Relaxed crystal structures

MgCdSi (P6/mmm), relaxed in r2SCAN:
{"group": "P6/mmm", "cell": {"a": 4.697, "c": 6.022}, "sites": [["Mg", "2e", 0, 0, 0.2595], ["Cd", "2c", "1/3", "2/3", 0], ["Si", "2d", "1/3", "2/3", 0.5]]}

MgCdSi (F-43m), relaxed in r2SCAN:
{"group": "F-43m", "cell": {"a": 6.343}, "sites": [["Si", "4a", 0, 0, 0], ["Cd", "4c", 0.25, 0.25, 0.25], ["Mg", "4d", 0.75, 0.75, 0.75]]}

MgCdSi (Pnma), relaxed in r2SCAN:
{"group": "Pnma", "cell": {"a": 7.169, "b": 4.221, "c": 7.895}, "sites": [["Mg", "4c", 0.0339, 0.25, 0.6613], ["Cd", "4c", 0.1351, 0.25, 0.0556], ["Si", "4c", 0.242, 0.25, 0.3721]]}

MgCdSi (P3), relaxed in r2SCAN:
{"group": "P3", "cell": {"a": 7.661, "c": 31.355}, "sites": [["Si", "1c", "2/3", "1/3", 0], ["Si", "3d", 0.1542, 0.3305, -0.0029], ["Si", "1b", "1/3", "2/3", 0.0208], ["Si", "3d", 0.8467, 0.6701, 0.0254], ["Si", "1b", "1/3", "2/3", 0.0966], ["Si", "3d", 0.8508, 0.6685, 0.1007], ["Si", "1a", 0, 0, 0.1291], ["Si", "3d", 0.4779, -0.0026, 0.1271], ["Mg", "1b", "1/3", "2/3", 0.1874], ["Mg", "1c", "2/3", "1/3", 0.1864], ["Mg", "3d", 0.2439, 0.0005, 0.2005], ["Si", "3d", 0.6574, 0, 0.2427], ["Mg", "1a", 0, 0, 0.2773], ["Mg", "1b", "1/3", "2/3", 0.2767], ["Mg", "1c", "2/3", "1/3", 0.2766], ["Mg", "3d", 0.6693, 0.001, 0.3325], ["Si", "1a", 0, 0, 0.3645], ["Si", "1b", "1/3", "2/3", 0.3622], ["Si", "1c", "2/3", "1/3", 0.363], ["Mg", "3d", 0.3365, 0.0024, 0.3935], ["Mg", "1a", 0, 0, 0.4492], ["Mg", "1b", "1/3", "2/3", 0.447], ["Mg", "1c", "2/3", "1/3", 0.4512], ["Si", "3d", 0.3528, -0.002, 0.4844], ["Mg", "3d", 0.7493, 0.0026, 0.522], ["Mg", "1b", "1/3", "2/3", 0.5362], ["Mg", "1c", "2/3", "1/3", 0.5483], ["Cd", "1a", 0, 0, 0.5994], ["Cd", "3d", 0.417, 0.1334, 0.6357], ["Cd", "3d", 0.5791, 0.872, 0.6127], ["Cd", "1b", "1/3", "2/3", 0.6962], ["Cd", "3d", 0.761, 0.811, 0.7217], ["Cd", "3d", 0.9068, 0.5239, 0.7214], ["Cd", "1a", 0, 0, 0.8273], ["Cd", "3d", 0.4306, 0.1324, 0.836], ["Cd", "3d", 0.5828, 0.8706, 0.8041], ["Cd", "1b", "1/3", "2/3", 0.884], ["Cd", "3d", 0.7584, 0.8058, 0.9142], ["Mg", "3d", 0.9259, 0.5348, 0.93]]}

Mg22Si25 (P-3), no spin, relaxed in r2SCAN:
{"group": "P-3", "cell": {"a": 7.623, "c": 18.939}, "sites": [["Si", "2c", 0, 0, 0.0626], ["Si", "6g", 0.506, 0.0007, 0.0625], ["Si", "2d", "2/3", "1/3", 0.1093], ["Si", "6g", 0.1557, 0.3339, 0.1092], ["Mg", "2c", 0, 0, 0.211], ["Mg", "2d", "1/3", "2/3", 0.2075], ["Mg", "6g", 0.9103, 0.3355, 0.2287], ["Si", "6g", 0.3234, 0.3315, 0.2999], ["Mg", "2d", "2/3", "1/3", 0.3572], ["Mg", "2c", 0, 0, 0.358], ["Mg", "2d", "1/3", "2/3", 0.3561], ["Mg", "6g", 0.3361, 0.3341, 0.4494], ["Si", "1b", 0, 0, 0.5], ["Si", "2d", "1/3", "2/3", 0.4978]]}

MgCdSi (Pm), relaxed in r2SCAN:
{"group": "Pm", "cell": {"a": 6.629, "b": 3.829, "c": 59.117, "beta": 90.35}, "sites": [["Si", "1a", 0, 0, 0], ["Si", "1b", 0.4976, 0.5, 0.0019], ["Si", "1a", 0.3302, 0, 0.0147], ["Si", "1b", 0.8328, 0.5, 0.0145], ["Si", "1a", 0.3323, 0, 0.0546], ["Si", "1b", 0.8353, 0.5, 0.0546], ["Si", "1a", 0.6676, 0, 0.0677], ["Si", "1b", 0.1682, 0.5, 0.0682], ["Si", "1a", 0.6705, 0, 0.1076], ["Si", "1b", 0.1703, 0.5, 0.108], ["Si", "1a", 0.0036, 0, 0.1213], ["Si", "1b", 0.5053, 0.5, 0.1211], ["Si", "1a", 0.0056, 0, 0.1612], ["Si", "1b", 0.5074, 0.5, 0.161], ["Si", "1a", 0.3406, 0, 0.1742], ["Si", "1b", 0.8405, 0.5, 0.1748], ["Si", "1a", 0.3424, 0, 0.214], ["Si", "1b", 0.8441, 0.5, 0.2148], ["Si", "1a", 0.6746, 0, 0.2277], ["Si", "1b", 0.1802, 0.5, 0.2278], ["Si", "1a", 0.6682, 0, 0.2676], ["Si", "1b", 0.1781, 0.5, 0.2677], ["Si", "1a", 0.0071, 0, 0.2804], ["Si", "1b", 0.508, 0.5, 0.2839], ["Mg", "1a", 0.2125, 0, 0.3189], ["Mg", "1a", 0.7309, 0, 0.316], ["Cd", "1b", -0.0334, 0.5, 0.3466], ["Cd", "1b", 0.4765, 0.5, 0.3434], ["Mg", "1a", 0.2241, 0, 0.3732], ["Mg", "1a", 0.7181, 0, 0.3728], ["Cd", "1b", -0.0279, 0.5, 0.4005], ["Cd", "1b", 0.4727, 0.5, 0.4008], ["Mg", "1a", 0.2221, 0, 0.4288], ["Mg", "1a", 0.725, 0, 0.4287], ["Cd", "1b", -0.025, 0.5, 0.457], ["Cd", "1b", 0.4747, 0.5, 0.4566], ["Mg", "1a", 0.2263, 0, 0.4847], ["Mg", "1a", 0.726, 0, 0.4847], ["Cd", "1b", -0.0225, 0.5, 0.5129], ["Cd", "1b", 0.4778, 0.5, 0.5127], ["Mg", "1a", 0.2298, 0, 0.5408], ["Mg", "1a", 0.7284, 0, 0.5408], ["Cd", "1b", -0.0194, 0.5, 0.5687], ["Cd", "1b", 0.4806, 0.5, 0.5688], ["Mg", "1a", 0.232, 0, 0.5967], ["Mg", "1a", 0.7324, 0, 0.5967], ["Cd", "1b", -0.016, 0.5, 0.6248], ["Cd", "1b", 0.4837, 0.5, 0.6247], ["Mg", "1a", 0.2354, 0, 0.6528], ["Mg", "1a", 0.7355, 0, 0.6528], ["Cd", "1b", -0.0129, 0.5, 0.6809], ["Cd", "1b", 0.4872, 0.5, 0.6808], ["Mg", "1a", 0.239, 0, 0.7088], ["Mg", "1a", 0.7386, 0, 0.7088], ["Cd", "1b", -0.0096, 0.5, 0.7367], ["Cd", "1b", 0.4905, 0.5, 0.7368], ["Mg", "1a", 0.2417, 0, 0.7648], ["Mg", "1a", 0.7425, 0, 0.7648], ["Cd", "1b", -0.0063, 0.5, 0.793], ["Cd", "1b", 0.4936, 0.5, 0.7929], ["Mg", "1a", 0.2449, 0, 0.8208], ["Mg", "1a", 0.7457, 0, 0.8208], ["Cd", "1b", -0.0033, 0.5, 0.849], ["Cd", "1b", 0.4969, 0.5, 0.8485], ["Mg", "1a", 0.2499, 0, 0.8768], ["Mg", "1a", 0.7467, 0, 0.8769], ["Cd", "1b", -0.0017, 0.5, 0.9049], ["Cd", "1b", 0.5008, 0.5, 0.9048], ["Mg", "1a", 0.2485, 0, 0.9326], ["Mg", "1a", 0.7532, 0, 0.9334], ["Cd", "1b", 0.007, 0.5, 0.9638], ["Cd", "1b", 0.4983, 0.5, 0.9586]]}

MgCdSi (P4/nmm), relaxed in r2SCAN:
{"group": "P4/nmm", "origin": 2, "cell": {"a": 4.518, "c": 6.308}, "sites": [["Mg", "2a", 0.75, 0.25, 0], ["Cd", "2b", 0.75, 0.25, 0.5], ["Si", "2c", 0.25, 0.25, 0.2417]]}

MgCdSi (P63mc), relaxed in r2SCAN:
{"group": "P6_3mc", "cell": {"a": 4.391, "c": 7.422}, "sites": [["Mg", "2a", 0, 0, 0.52], ["Cd", "2b", "1/3", "2/3", 0.2846], ["Si", "2b", "1/3", "2/3", 0.652]]}

MgSi (Cmcm), no spin, relaxed in r2SCAN:
{"group": "Cmcm", "cell": {"a": 4.845, "b": 8.197, "c": 4.284}, "sites": [["Si", "4c", 0, 0.0714, 0.25], ["Mg", "4c", 0, 0.7141, 0.25]]}

MgCdSi (P2/m), relaxed in r2SCAN:
{"group": "P2/m", "cell": {"a": 6.561, "b": 3.814, "c": 59.844, "beta": 88.89}, "sites": [["Si", "2m", 0.169, 0, 0.006], ["Si", "2n", 0.6625, 0.5, 0.0075], ["Si", "2m", 0.163, 0, 0.0454], ["Si", "2n", 0.6536, 0.5, 0.0468], ["Si", "2m", 0.4883, 0, 0.061], ["Si", "2n", -0.0088, 0.5, 0.0579], ["Si", "2m", 0.4817, 0, 0.1011], ["Si", "2n", -0.0157, 0.5, 0.0967], ["Si", "2m", 0.8258, 0, 0.1117], ["Si", "2n", 0.3037, 0.5, 0.1136], ["Si", "2m", 0.9341, 0, 0.1497], ["Si", "2n", 0.1579, 0.5, 0.1506], ["Mg", "2m", 0.5281, 0, 0.1624], ["Cd", "2n", 0.3076, 0.5, 0.1921], ["Cd", "2n", 0.8087, 0.5, 0.189], ["Mg", "2m", 0.0446, 0, 0.2192], ["Mg", "2m", 0.5545, 0, 0.2189], ["Cd", "2n", 0.2955, 0.5, 0.2471], ["Cd", "2n", 0.7921, 0.5, 0.2483], ["Mg", "2m", 0.041, 0, 0.2753], ["Mg", "2m", 0.537, 0, 0.2757], ["Cd", "2n", 0.2828, 0.5, 0.3037], ["Cd", "2n", 0.7845, 0.5, 0.3034], ["Mg", "2m", 0.0279, 0, 0.3318], ["Mg", "2m", 0.5293, 0, 0.3318], ["Cd", "2n", 0.2737, 0.5, 0.3599], ["Cd", "2n", 0.7739, 0.5, 0.36], ["Mg", "2m", 0.019, 0, 0.3879], ["Mg", "2m", 0.5189, 0, 0.388], ["Cd", "2n", 0.2642, 0.5, 0.4159], ["Cd", "2n", 0.7642, 0.5, 0.4159], ["Mg", "2m", 0.0093, 0, 0.444], ["Mg", "2m", 0.5095, 0, 0.4439], ["Cd", "2n", 0.2546, 0.5, 0.472], ["Cd", "2n", 0.7549, 0.5, 0.472], ["Mg", "1c", 0, 0, 0.5], ["Mg", "1g", 0.5, 0, 0.5]]}

MgCdSi (Pm), relaxed in r2SCAN:
{"group": "Pm", "cell": {"a": 6.404, "b": 4.276, "c": 60.111, "beta": 90.24}, "sites": [["Si", "1a", 0.608, 0, 0], ["Si", "1b", 0.1133, 0.5, -0.0032], ["Si", "1a", 0.9627, 0, 0.0118], ["Si", "1b", 0.4567, 0.5, 0.0115], ["Si", "1a", 0.9608, 0, 0.0511], ["Si", "1b", 0.4569, 0.5, 0.0507], ["Si", "1a", 0.3096, 0, 0.063], ["Si", "1b", 0.8068, 0.5, 0.0626], ["Si", "1a", 0.3135, 0, 0.1021], ["Si", "1b", 0.813, 0.5, 0.1019], ["Si", "1a", 0.6626, 0, 0.114], ["Si", "1b", 0.1623, 0.5, 0.1139], ["Si", "1a", 0.6643, 0, 0.1532], ["Si", "1b", 0.1674, 0.5, 0.1531], ["Si", "1a", 0.0142, 0, 0.1658], ["Si", "1b", 0.5165, 0.5, 0.1663], ["Si", "1a", 0.0157, 0, 0.2055], ["Mg", "1b", 0.2733, 0.5, 0.2041], ["Mg", "1b", 0.7572, 0.5, 0.2042], ["Si", "1b", 0.5174, 0.5, 0.2426], ["Mg", "1a", 0.2696, 0, 0.2419], ["Mg", "1a", 0.7654, 0, 0.2421], ["Si", "1a", 0.0192, 0, 0.2794], ["Mg", "1b", 0.2724, 0.5, 0.2796], ["Mg", "1b", 0.7658, 0.5, 0.2796], ["Si", "1b", 0.5206, 0.5, 0.3174], ["Mg", "1a", 0.2677, 0, 0.317], ["Mg", "1a", 0.7735, 0, 0.317], ["Si", "1a", 0.0221, 0, 0.3548], ["Mg", "1b", 0.2755, 0.5, 0.3547], ["Mg", "1b", 0.7687, 0.5, 0.3547], ["Si", "1b", 0.5237, 0.5, 0.3925], ["Mg", "1a", 0.2707, 0, 0.3923], ["Mg", "1a", 0.7767, 0, 0.3923], ["Si", "1a", 0.0252, 0, 0.4301], ["Mg", "1b", 0.2785, 0.5, 0.4299], ["Mg", "1b", 0.772, 0.5, 0.4299], ["Si", "1b", 0.527, 0.5, 0.4676], ["Mg", "1a", 0.2742, 0, 0.4674], ["Mg", "1a", 0.78, 0, 0.4676], ["Si", "1a", 0.0276, 0, 0.5056], ["Mg", "1b", 0.2808, 0.5, 0.5048], ["Mg", "1b", 0.7751, 0.5, 0.5052], ["Si", "1b", 0.5323, 0.5, 0.5425], ["Mg", "1a", 0.2855, 0, 0.5419], ["Mg", "1a", 0.795, 0, 0.5446], ["Mg", "1b", 0.271, 0.5, 0.578], ["Mg", "1b", 0.7422, 0.5, 0.5823], ["Cd", "1a", 0.0156, 0, 0.5917], ["Cd", "1a", 0.4818, 0, 0.6053], ["Cd", "1b", 0.1455, 0.5, 0.6267], ["Cd", "1b", 0.665, 0.5, 0.6321], ["Cd", "1a", -0.0684, 0, 0.6542], ["Cd", "1a", 0.417, 0, 0.6554], ["Mg", "1b", 0.1786, 0.5, 0.6801], ["Cd", "1b", 0.6798, 0.5, 0.6821], ["Cd", "1a", -0.0666, 0, 0.7061], ["Cd", "1a", 0.4256, 0, 0.7065], ["Cd", "1b", 0.186, 0.5, 0.7322], ["Cd", "1b", 0.6832, 0.5, 0.7327], ["Cd", "1a", -0.0624, 0, 0.7582], ["Cd", "1a", 0.4422, 0, 0.7586], ["Cd", "1b", 0.1908, 0.5, 0.7839], ["Mg", "1b", 0.6918, 0.5, 0.7839], ["Cd", "1a", -0.0603, 0, 0.8098], ["Cd", "1a", 0.443, 0, 0.8093], ["Cd", "1b", 0.1918, 0.5, 0.8357], ["Cd", "1b", 0.6884, 0.5, 0.8352], ["Cd", "1a", -0.0585, 0, 0.8619], ["Mg", "1a", 0.4404, 0, 0.8606], ["Cd", "1b", 0.1969, 0.5, 0.8875], ["Cd", "1b", 0.697, 0.5, 0.8858], ["Cd", "1a", -0.0263, 0, 0.9148], ["Cd", "1a", 0.4557, 0, 0.9107], ["Cd", "1b", 0.185, 0.5, 0.9473], ["Cd", "1b", 0.71, 0.5, 0.9365], ["Mg", "1a", -0.0703, 0, 0.9668], ["Cd", "1a", 0.4698, 0, 0.9591]]}

MgCdSi (Pm), relaxed in r2SCAN:
{"group": "Pm", "cell": {"a": 6.398, "b": 4.331, "c": 59.759, "beta": 89.77}, "sites": [["Si", "1a", 0.953, 0, 0], ["Si", "1b", 0.458, 0.5, -0.0022], ["Si", "1a", 0.3022, 0, 0.0113], ["Si", "1b", 0.8021, 0.5, 0.0114], ["Si", "1a", 0.3153, 0, 0.0508], ["Si", "1b", 0.8123, 0.5, 0.0508], ["Si", "1a", 0.6636, 0, 0.0626], ["Si", "1b", 0.1638, 0.5, 0.0624], ["Si", "1a", 0.6602, 0, 0.1019], ["Si", "1b", 0.1657, 0.5, 0.1021], ["Si", "1a", 0.0093, 0, 0.1144], ["Si", "1b", 0.5176, 0.5, 0.1152], ["Si", "1a", -0.0128, 0, 0.1541], ["Mg", "1b", 0.2495, 0.5, 0.1528], ["Cd", "1b", 0.7277, 0.5, 0.1546], ["Si", "1b", 0.4767, 0.5, 0.1925], ["Mg", "1a", 0.2308, 0, 0.1911], ["Mg", "1a", 0.7258, 0, 0.1911], ["Si", "1a", -0.0234, 0, 0.2288], ["Mg", "1b", 0.2274, 0.5, 0.2293], ["Mg", "1b", 0.7241, 0.5, 0.2291], ["Si", "1b", 0.4749, 0.5, 0.267], ["Mg", "1a", 0.2235, 0, 0.2667], ["Mg", "1a", 0.7267, 0, 0.2666], ["Si", "1a", -0.0265, 0, 0.3045], ["Mg", "1b", 0.2257, 0.5, 0.3045], ["Mg", "1b", 0.7212, 0.5, 0.3045], ["Si", "1b", 0.472, 0.5, 0.3423], ["Mg", "1a", 0.2201, 0, 0.3421], ["Mg", "1a", 0.7239, 0, 0.3421], ["Si", "1a", -0.0294, 0, 0.38], ["Mg", "1b", 0.2227, 0.5, 0.3799], ["Mg", "1b", 0.7185, 0.5, 0.3799], ["Si", "1b", 0.4691, 0.5, 0.4177], ["Mg", "1a", 0.2172, 0, 0.4175], ["Mg", "1a", 0.7211, 0, 0.4175], ["Si", "1a", -0.0323, 0, 0.4554], ["Mg", "1b", 0.2197, 0.5, 0.4553], ["Mg", "1b", 0.7157, 0.5, 0.4553], ["Si", "1b", 0.4663, 0.5, 0.4931], ["Mg", "1a", 0.2143, 0, 0.493], ["Mg", "1a", 0.7182, 0, 0.493], ["Si", "1a", -0.035, 0, 0.5309], ["Mg", "1b", 0.217, 0.5, 0.5307], ["Mg", "1b", 0.713, 0.5, 0.5306], ["Si", "1b", 0.4634, 0.5, 0.5686], ["Mg", "1a", 0.2112, 0, 0.5685], ["Mg", "1a", 0.7139, 0, 0.5682], ["Si", "1a", -0.0391, 0, 0.6063], ["Mg", "1b", 0.2139, 0.5, 0.6061], ["Mg", "1b", 0.7119, 0.5, 0.606], ["Si", "1b", 0.4722, 0.5, 0.6435], ["Cd", "1a", 0.2196, 0, 0.6432], ["Mg", "1a", 0.7425, 0, 0.6465], ["Cd", "1b", 0.1712, 0.5, 0.6773], ["Cd", "1b", 0.6847, 0.5, 0.6817], ["Cd", "1a", 0.9428, 0, 0.6999], ["Cd", "1a", 0.4353, 0, 0.7055], ["Cd", "1b", 0.1829, 0.5, 0.7287], ["Cd", "1b", 0.6864, 0.5, 0.7309], ["Cd", "1a", 0.9403, 0, 0.7532], ["Cd", "1a", 0.4385, 0, 0.7562], ["Cd", "1b", 0.189, 0.5, 0.7803], ["Cd", "1b", 0.6888, 0.5, 0.7812], ["Cd", "1a", 0.9395, 0, 0.8049], ["Cd", "1a", 0.4384, 0, 0.8068], ["Cd", "1b", 0.188, 0.5, 0.8318], ["Cd", "1b", 0.6887, 0.5, 0.8321], ["Cd", "1a", 0.9391, 0, 0.8562], ["Cd", "1a", 0.4383, 0, 0.8584], ["Cd", "1b", 0.1881, 0.5, 0.8833], ["Cd", "1b", 0.6884, 0.5, 0.8832], ["Cd", "1a", 0.9387, 0, 0.9074], ["Cd", "1a", 0.4378, 0, 0.9103], ["Cd", "1b", 0.1953, 0.5, 0.9361], ["Cd", "1b", 0.691, 0.5, 0.9356], ["Cd", "1a", 0.9445, 0, 0.9571], ["Cd", "1a", 0.4542, 0, 0.9634]]}

MgCdSi (P1), relaxed in r2SCAN:
{"group": "P1", "cell": {"a": 6.395, "b": 4.325, "c": 59.987, "alpha": 89.65, "beta": 89.9, "gamma": 90.04}, "sites": [["Si", "1a", 0.953, 0, -0.0005], ["Si", "1a", 0.4526, 0.533, -0.0001], ["Si", "1a", 0.3001, 0.026, 0.0115], ["Si", "1a", 0.8014, 0.5049, 0.0115], ["Si", "1a", 0.3091, 0.0196, 0.0508], ["Si", "1a", 0.8101, 0.5041, 0.0509], ["Si", "1a", 0.6589, 0.0055, 0.0625], ["Si", "1a", 0.1602, 0.516, 0.0628], ["Si", "1a", 0.6577, 0.0044, 0.1016], ["Si", "1a", 0.1626, 0.5092, 0.1022], ["Si", "1a", 0.0063, 0.0073, 0.1144], ["Si", "1a", 0.5154, 0.504, 0.115], ["Si", "1a", -0.0157, 0.0048, 0.1539], ["Mg", "1a", 0.247, 0.5048, 0.1525], ["Cd", "1a", 0.7247, 0.5042, 0.1543], ["Si", "1a", 0.4748, 0.5014, 0.1921], ["Mg", "1a", 0.2287, 0.0014, 0.1908], ["Mg", "1a", 0.7241, 0.0016, 0.1908], ["Si", "1a", -0.0244, -0.0016, 0.2283], ["Mg", "1a", 0.2266, 0.4984, 0.2288], ["Mg", "1a", 0.723, 0.4983, 0.2286], ["Si", "1a", 0.4748, 0.4951, 0.2664], ["Mg", "1a", 0.2232, -0.0049, 0.2661], ["Mg", "1a", 0.7267, -0.0048, 0.266], ["Si", "1a", -0.0258, -0.008, 0.3038], ["Mg", "1a", 0.2265, 0.492, 0.3037], ["Mg", "1a", 0.7218, 0.4919, 0.3037], ["Si", "1a", 0.4735, 0.4888, 0.3415], ["Mg", "1a", 0.2215, -0.0113, 0.3413], ["Mg", "1a", 0.7256, -0.0112, 0.3413], ["Si", "1a", -0.0271, -0.0144, 0.379], ["Mg", "1a", 0.2251, 0.4856, 0.3789], ["Mg", "1a", 0.7207, 0.4855, 0.3789], ["Si", "1a", 0.4723, 0.4824, 0.4166], ["Mg", "1a", 0.2202, -0.0177, 0.4164], ["Mg", "1a", 0.7243, -0.0175, 0.4164], ["Si", "1a", -0.0284, -0.0208, 0.4542], ["Mg", "1a", 0.2238, 0.4793, 0.454], ["Mg", "1a", 0.7195, 0.4791, 0.454], ["Si", "1a", 0.4709, 0.476, 0.4918], ["Mg", "1a", 0.2189, -0.0241, 0.4916], ["Mg", "1a", 0.723, -0.024, 0.4916], ["Si", "1a", -0.0296, -0.0272, 0.5294], ["Mg", "1a", 0.2226, 0.4729, 0.5292], ["Mg", "1a", 0.7183, 0.4727, 0.5292], ["Si", "1a", 0.4696, 0.4696, 0.567], ["Mg", "1a", 0.2175, -0.0303, 0.5668], ["Mg", "1a", 0.7202, -0.0302, 0.5666], ["Si", "1a", -0.0322, -0.0335, 0.6046], ["Mg", "1a", 0.2212, 0.4666, 0.6044], ["Mg", "1a", 0.7186, 0.4662, 0.6043], ["Si", "1a", 0.4797, 0.4639, 0.6417], ["Cd", "1a", 0.2284, -0.0353, 0.6412], ["Mg", "1a", 0.7504, -0.0366, 0.6446], ["Cd", "1a", 0.1784, 0.4627, 0.6753], ["Cd", "1a", 0.6923, 0.4582, 0.6798], ["Cd", "1a", 0.95, -0.0446, 0.6978], ["Cd", "1a", 0.4416, -0.0659, 0.7036], ["Cd", "1a", 0.1893, 0.423, 0.7269], ["Cd", "1a", 0.6943, 0.416, 0.7291], ["Cd", "1a", 0.9475, -0.0942, 0.7515], ["Cd", "1a", 0.4451, -0.1068, 0.7543], ["Cd", "1a", 0.1947, 0.3703, 0.779], ["Cd", "1a", 0.6982, 0.3678, 0.7798], ["Cd", "1a", 0.9464, -0.1528, 0.8042], ["Cd", "1a", 0.4455, -0.1585, 0.8052], ["Cd", "1a", 0.1964, 0.3188, 0.8308], ["Cd", "1a", 0.6953, 0.319, 0.8311], ["Cd", "1a", 0.946, -0.1991, 0.8562], ["Cd", "1a", 0.4461, -0.2031, 0.8567], ["Cd", "1a", 0.1957, 0.2805, 0.8825], ["Cd", "1a", 0.6944, 0.2798, 0.8826], ["Cd", "1a", 0.9449, -0.2284, 0.9076], ["Cd", "1a", 0.4447, -0.2312, 0.908], ["Cd", "1a", 0.1976, 0.2654, 0.9347], ["Cd", "1a", 0.6962, 0.2589, 0.9348], ["Cd", "1a", 0.9502, -0.2165, 0.9588], ["Cd", "1a", 0.4495, -0.2719, 0.9587]]}

MgCdSi (P21/m), relaxed in r2SCAN:
{"group": "P2_1/m", "cell": {"a": 6.4, "b": 4.334, "c": 59.587, "beta": 88.46}, "sites": [["Si", "2e", 0.9238, 0.25, 0.006], ["Si", "2e", 0.4235, 0.75, 0.0059], ["Si", "2e", 0.9142, 0.25, 0.0455], ["Si", "2e", 0.4183, 0.75, 0.0454], ["Si", "2e", 0.2622, 0.25, 0.0579], ["Si", "2e", 0.7646, 0.75, 0.0587], ["Si", "2e", 0.2524, 0.25, 0.0981], ["Mg", "2e", 0.509, 0.75, 0.0966], ["Mg", "2e", 0.9955, 0.75, 0.0968], ["Si", "2e", 0.7433, 0.75, 0.1355], ["Mg", "2e", 0.4972, 0.25, 0.1346], ["Mg", "2e", 0.9901, 0.25, 0.1348], ["Si", "2e", 0.2345, 0.25, 0.1725], ["Mg", "2e", 0.4861, 0.75, 0.1725], ["Mg", "2e", 0.9825, 0.75, 0.1725], ["Si", "2e", 0.7249, 0.75, 0.2107], ["Mg", "2e", 0.4735, 0.25, 0.2101], ["Mg", "2e", 0.9768, 0.25, 0.2102], ["Si", "2e", 0.2155, 0.25, 0.2484], ["Mg", "2e", 0.466, 0.75, 0.2479], ["Mg", "2e", 0.9632, 0.75, 0.2482], ["Si", "2e", 0.7045, 0.75, 0.2864], ["Mg", "2e", 0.4556, 0.25, 0.2858], ["Mg", "2e", 0.9579, 0.25, 0.2859], ["Si", "2e", 0.2079, 0.25, 0.3236], ["Cd", "2e", 0.9575, 0.75, 0.3229], ["Mg", "2e", 0.4773, 0.75, 0.3266], ["Cd", "2e", 0.8968, 0.25, 0.3572], ["Cd", "2e", 0.4098, 0.25, 0.3621], ["Cd", "2e", 0.6639, 0.75, 0.3798], ["Cd", "2e", 0.153, 0.75, 0.3859], ["Cd", "2e", 0.893, 0.25, 0.4091], ["Cd", "2e", 0.3974, 0.25, 0.4117], ["Cd", "2e", 0.6469, 0.75, 0.4339], ["Cd", "2e", 0.1434, 0.75, 0.4368], ["Cd", "2e", 0.8849, 0.25, 0.4609], ["Cd", "2e", 0.3858, 0.25, 0.4624], ["Cd", "2e", 0.6288, 0.75, 0.4863], ["Cd", "2e", 0.1285, 0.75, 0.4877]]}
